Relaxed point defects in ScTiN2 (R-3m)

Each is one defect in a periodic cell, named by the atoms that it adds and removes. Nearby atoms may have rearranged, and its site needn't be the most stable one. Unless it was free, the lattice is the bulk crystal's, which may come from another functional.

One N vacancy (N49Sc25Ti25), relaxed in r2SCAN:
99
Lattice="-7.6707 -4.4287 5.0513 0 8.8574 5.0513 -7.6707 4.4287 -5.0513" pbc="T T T"
Sc -7.671 4.429 -5.023
Ti -9.293 3.492 -2.573
Ti -6.049 3.492 -2.573
Ti -7.671 6.302 -2.573
N -12.272 1.772 -1.337
N -9.202 1.78 -1.331
N -6.14 1.78 -1.331
N -3.07 1.772 -1.337
N -10.73 4.427 -1.331
N -4.611 4.427 -1.331
N -9.199 7.079 -1.331
N -6.142 7.079 -1.331
N -7.671 9.741 -1.337
Sc -10.732 2.661 0
Sc -4.609 2.661 0
Sc -7.671 7.964 0
Sc -7.671 2.605 0.053
Sc -9.25 5.34 0.053
Sc -6.092 5.34 0.053
N -13.812 0.883 1.346
N -10.74 0.885 1.334
N -7.671 0.883 1.328
N -4.601 0.885 1.334
N -1.53 0.883 1.346
N -12.274 3.542 1.334
N -9.205 3.543 1.331
N -6.136 3.543 1.331
N -3.067 3.542 1.334
N -10.742 6.202 1.328
N -7.671 6.2 1.331
N -4.6 6.202 1.328
N -9.205 8.859 1.334
N -6.137 8.859 1.334
N -7.671 11.52 1.346
Ti -10.733 -0.88 2.531
Ti -7.671 -0.866 2.519
Ti -4.609 -0.88 2.531
Ti -12.293 1.76 2.528
Ti -9.215 1.781 2.528
Ti -6.127 1.781 2.528
Ti -3.049 1.76 2.528
Ti -13.799 4.431 2.531
Ti -10.735 4.415 2.528
Ti -7.671 4.429 2.515
Ti -4.606 4.415 2.528
Ti -1.542 4.431 2.531
Ti -12.256 7.076 2.519
Ti -9.191 7.09 2.528
Ti -6.15 7.09 2.528
Ti -3.086 7.076 2.519
Ti -10.737 9.735 2.531
Ti -4.604 9.735 2.531
Ti -7.671 9.766 2.528
N -7.671 -2.661 3.715
N -9.203 -0.001 3.718
N -6.139 -0.001 3.718
N -10.74 2.657 3.725
N -7.671 2.657 3.72
N -4.601 2.657 3.725
N -12.273 5.317 3.718
N -9.205 5.314 3.72
N -6.137 5.314 3.72
N -3.069 5.317 3.718
N -13.811 7.974 3.715
N -10.741 7.97 3.718
N -7.671 7.973 3.725
N -4.601 7.97 3.718
N -1.531 7.974 3.715
Sc -9.211 -1.775 5.041
Sc -6.131 -1.775 5.041
Sc -10.731 0.883 5.042
Sc -4.61 0.883 5.042
Sc -12.272 3.551 5.042
Sc -3.07 3.551 5.042
Sc -13.813 6.197 5.041
Sc -1.528 6.197 5.041
Sc -12.273 8.864 5.041
Sc -9.211 8.852 5.042
Sc -6.13 8.852 5.042
Sc -3.068 8.864 5.041
Sc -7.671 0.881 5.054
Sc -9.205 3.543 5.054
Sc -6.136 3.543 5.054
Sc -10.743 6.203 5.054
Sc -7.671 6.2 5.054
Sc -4.598 6.203 5.054
N -7.671 -0.888 6.375
N -9.203 1.777 6.383
N -6.138 1.777 6.383
N -10.733 4.427 6.383
N -7.671 4.429 6.386
N -4.608 4.427 6.383
N -12.276 7.087 6.375
N -9.201 7.082 6.383
N -6.141 7.082 6.383
N -3.066 7.087 6.375
Ti -7.671 2.661 7.58
Ti -9.201 5.312 7.58
Ti -6.14 5.312 7.58
